Relaxed structures: Fm-3m MgS(100) on P-3m1 SrMg2N2(10-11)

4 cells of MgS(100) on 2 of SrMg2N2(10-11), with [011] along [1-210]; the film is strained by −1.7% and −3.6% in the plane and +1.8% along its normal. The learned potential PET-MAD placed the film on the substrate, for up to three pairs of terminations. DFT then relaxed up to 6 Å on each side of the interface, with the rest of the substrate held and the rest of the film rigid, and the same atoms of each slab alone.

The interface (56 Mg, 28 N, 28 S and 14 Sr atoms), relaxed in r2SCAN+rVV10:
126
Lattice="3.6027 0 0 0 14.1214 0 0 0 50.4" pbc="T T F"
Mg 3.599 2.776 6.912
Mg 1.798 9.836 6.912
N 1.799 3.717 7.419
Sr 0.003 5.916 7.373
N 3.6 10.777 7.419
Sr 1.804 12.977 7.373
N 3.601 0.815 7.823
N 1.8 7.876 7.823
Mg 1.798 1.743 8.503
Mg 3.599 8.803 8.503
Mg 1.8 4.224 9.498
Mg 3.602 11.285 9.498
N 3.602 5.171 10.188
N 1.801 12.232 10.188
Sr 0 0.129 10.378
Sr 1.801 7.19 10.378
N 1.801 2.227 10.557
N 0 9.288 10.557
Mg 3.602 3.183 11.196
Mg 1.8 10.244 11.196
Mg 0 5.589 12.33
Mg 1.801 12.649 12.33
N 1.801 6.551 13.015
N 0 13.612 13.015
Sr 1.801 1.546 13.162
Sr 0 8.607 13.162
N 0 3.601 13.309
N 1.801 10.662 13.309
Mg 1.801 4.564 13.994
Mg 0 11.625 13.994
Mg 1.801 6.967 15.129
Mg 0 14.028 15.129
N 1.801 0.87 15.814
N 0 7.93 15.814
Sr 0 2.925 15.961
Sr 1.801 9.985 15.961
N 1.801 4.98 16.108
N 0 12.041 16.108
Mg 0 5.943 16.793
Mg 1.801 13.004 16.793
Mg 1.801 1.285 17.928
Mg 0 8.346 17.928
N 0 2.248 18.613
N 1.801 9.309 18.613
Sr 1.801 4.303 18.76
Sr 0 11.364 18.76
N 0 6.359 18.907
N 1.801 13.419 18.907
Mg 0 0.261 19.592
Mg 1.801 7.322 19.592
Mg 3.567 2.665 20.72
Mg 1.831 9.714 20.752
N 1.765 3.628 21.352
N 0.031 10.645 21.402
Sr 3.567 5.707 21.543
Sr 1.828 12.796 21.529
N 3.564 0.663 21.707
N 1.831 7.738 21.789
Mg 1.746 1.605 22.397
Mg 0.044 8.69 22.479
Mg 1.684 4.054 23.406
Mg 0.09 11.223 23.401
N 1.87 12.107 24.037
N 3.535 5.024 24.091
N 1.626 2.128 24.45
Sr 1.829 6.904 24.494
Sr 3.568 14.105 24.539
N 0.144 9.193 24.724
Mg 3.424 3.098 25.027
Mg 1.942 10.283 25.052
Mg 0.256 8.81 26.838
S 2.41 3.47 27.549
S 2.173 7.04 27.464
S 2.381 14.057 27.499
Mg 0.447 5.297 27.631
S 2.19 10.537 27.582
Mg 0.636 1.705 27.754
Mg 0.472 12.261 27.764
Mg 2.337 3.518 30.224
S 0.514 5.268 30.2
Mg 2.281 7.083 30.175
Mg 2.278 10.46 30.231
Mg 2.328 14.055 30.243
S 0.544 1.715 30.253
S 0.472 8.772 30.281
S 0.503 12.3 30.255
Mg 0.501 1.717 32.877
S 2.302 3.482 32.877
Mg 0.501 5.247 32.877
S 2.302 7.013 32.877
Mg 0.501 8.778 32.877
S 2.302 10.543 32.877
Mg 0.501 12.308 32.877
S 2.302 14.073 32.877
S 0.501 1.717 35.514
Mg 2.302 3.482 35.514
S 0.501 5.247 35.514
Mg 2.302 7.013 35.514
S 0.501 8.778 35.514
Mg 2.302 10.543 35.514
S 0.501 12.308 35.514
Mg 2.302 14.073 35.514
Mg 0.501 1.717 38.151
S 2.302 3.482 38.151
Mg 0.501 5.247 38.151
S 2.302 7.013 38.151
Mg 0.501 8.778 38.151
S 2.302 10.543 38.151
Mg 0.501 12.308 38.151
S 2.302 14.073 38.151
S 0.5 1.715 40.755
Mg 2.301 3.481 40.845
S 0.5 5.245 40.755
Mg 2.301 7.011 40.845
S 0.5 8.775 40.755
Mg 2.301 10.541 40.845
S 0.5 12.306 40.755
Mg 2.301 14.072 40.845
Mg 0.499 1.715 43.292
Mg 0.499 5.245 43.292
Mg 0.499 8.775 43.292
Mg 0.499 12.306 43.292
S 2.302 3.478 43.491
S 2.302 7.008 43.491
S 2.302 10.539 43.491
S 2.302 14.069 43.491

The strained slab of Fm-3m MgS(100) alone (28 Mg and 28 S atoms), relaxed in r2SCAN+rVV10:
56
Lattice="3.6027 0 0 0 14.1214 0 0 0 30.24" pbc="T T F"
S 2.27 3.48 7.133
S 2.27 7.011 7.133
S 2.27 10.541 7.133
S 2.27 14.071 7.133
Mg 0.469 1.715 7.333
Mg 0.469 5.245 7.333
Mg 0.469 8.776 7.333
Mg 0.469 12.306 7.333
Mg 2.271 3.481 9.797
Mg 2.271 7.011 9.797
Mg 2.271 10.541 9.797
Mg 2.271 14.072 9.797
S 0.469 1.716 9.865
S 0.469 5.246 9.865
S 0.469 8.776 9.865
S 0.469 12.307 9.865
Mg 0.47 1.717 12.483
S 2.271 3.482 12.483
Mg 0.47 5.247 12.483
S 2.271 7.012 12.483
Mg 0.47 8.777 12.483
S 2.271 10.543 12.483
Mg 0.47 12.308 12.483
S 2.271 14.073 12.483
S 0.47 1.717 15.121
Mg 2.271 3.482 15.121
S 0.47 5.247 15.121
Mg 2.271 7.012 15.121
S 0.47 8.777 15.121
Mg 2.271 10.543 15.121
S 0.47 12.308 15.121
Mg 2.271 14.073 15.121
Mg 0.47 1.717 17.758
S 2.271 3.482 17.758
Mg 0.47 5.247 17.758
S 2.271 7.012 17.758
Mg 0.47 8.777 17.758
S 2.271 10.543 17.758
Mg 0.47 12.308 17.758
S 2.271 14.073 17.758
S 0.469 1.714 20.361
S 0.469 5.245 20.361
S 0.469 8.775 20.361
S 0.469 12.305 20.361
Mg 2.27 3.48 20.452
Mg 2.27 7.011 20.452
Mg 2.27 10.541 20.452
Mg 2.27 14.071 20.452
Mg 0.468 1.714 22.899
Mg 0.468 5.245 22.899
Mg 0.468 8.775 22.899
Mg 0.468 12.305 22.899
S 2.271 3.478 23.098
S 2.271 7.008 23.098
S 2.271 10.539 23.098
S 2.271 14.069 23.098
